Relaxed point defects in TaW (Cmmm)

Each is one defect in a periodic cell, named by the atoms that it adds and removes. Nearby atoms may have rearranged, and its site needn't be the most stable one. Unless it was free, the lattice is the bulk crystal's, which may come from another functional.

One Ta vacancy (Ta23W24), relaxed in r2SCAN:
47
Lattice="9.6773 0 0 -3.2258 9.2139 0 -4.8386 2.3035 9.0352" pbc="T T T"
Ta 6.434 0.002 0.001
Ta 8.118 2.219 0
Ta -0.002 4.582 0.002
Ta 3.226 4.607 0
Ta 1.611 6.901 0.002
Ta -1.666 6.995 0
Ta 4.894 7.007 0.002
Ta 0.018 9.212 -0.001
W 3.214 2.3 2.249
W 6.463 2.302 2.249
W -1.612 4.608 2.24
W 1.616 4.597 2.249
W 4.837 4.619 2.248
W -1.665 9.209 2.22
W 4.891 9.215 2.222
W 0 2.297 2.277
W -3.226 6.918 2.274
W -0.011 6.912 2.251
W 3.237 6.915 2.252
W 1.613 9.214 2.268
Ta -1.613 2.297 4.513
Ta 1.614 2.294 4.515
Ta 4.838 2.307 4.518
Ta -3.221 4.601 4.517
Ta -0.002 4.608 4.52
Ta 3.224 4.6 4.519
Ta -1.611 6.917 4.516
Ta 1.615 6.909 4.515
Ta 4.834 6.916 4.518
Ta -3.225 9.211 4.518
Ta -0.002 9.223 4.52
Ta 3.226 9.221 4.522
W -3.278 2.302 6.813
W 0 2.303 6.767
W 3.278 2.308 6.815
W -1.624 4.603 6.784
W 1.624 4.606 6.784
W 4.839 4.599 6.762
W -3.224 6.898 6.787
W -0.003 6.921 6.786
W 3.225 6.91 6.795
W -4.85 9.215 6.786
W -1.602 9.218 6.786
W 1.613 9.22 6.758
Ta -3.281 4.511 9.033
Ta 0.002 4.617 9.034
Ta 1.615 6.935 9.034

One W vacancy (Ta24W23), relaxed in r2SCAN:
47
Lattice="9.6773 0 0 -3.2258 9.2139 0 -4.8386 2.3035 9.0352" pbc="T T T"
Ta 4.833 2.292 0.005
Ta 8.073 2.292 0.006
Ta 0 4.607 0.017
Ta 3.229 4.608 0.005
Ta 6.446 4.607 0.012
Ta -1.614 6.892 0
Ta 1.605 6.922 0.004
Ta 4.845 6.921 0.004
Ta -3.183 9.214 0.083
Ta -0.041 9.212 0.083
W 0.018 2.277 2.259
W 3.213 2.279 2.257
W 6.454 2.306 2.259
W -1.617 4.613 2.261
W 1.617 4.601 2.257
W 4.839 4.607 2.259
W -3.213 6.935 2.261
W -0.018 6.937 2.259
W 3.223 6.908 2.258
W 1.627 9.218 2.259
W 4.825 9.21 2.259
Ta -3.185 9.216 4.434
Ta -0.042 9.214 4.434
Ta -1.605 2.292 4.514
Ta 1.614 2.322 4.517
Ta 4.832 2.293 4.513
Ta -3.229 4.606 4.512
Ta 0 4.607 4.5
Ta 3.231 4.607 4.506
Ta -1.613 6.893 4.52
Ta 1.605 6.922 4.512
Ta 4.844 6.922 4.513
Ta 3.225 9.216 4.53
W -3.225 2.3 6.801
W -0.005 2.294 6.773
W 3.232 2.289 6.774
W -1.61 4.595 6.778
W 1.613 4.606 6.776
W 4.837 4.597 6.779
W -3.228 6.923 6.775
W 0.002 6.92 6.774
W 3.225 6.912 6.777
W -4.834 9.223 6.78
W -1.613 9.218 6.752
W 1.607 9.228 6.778
Ta 1.613 2.301 9.023
Ta -3.226 4.624 9.033
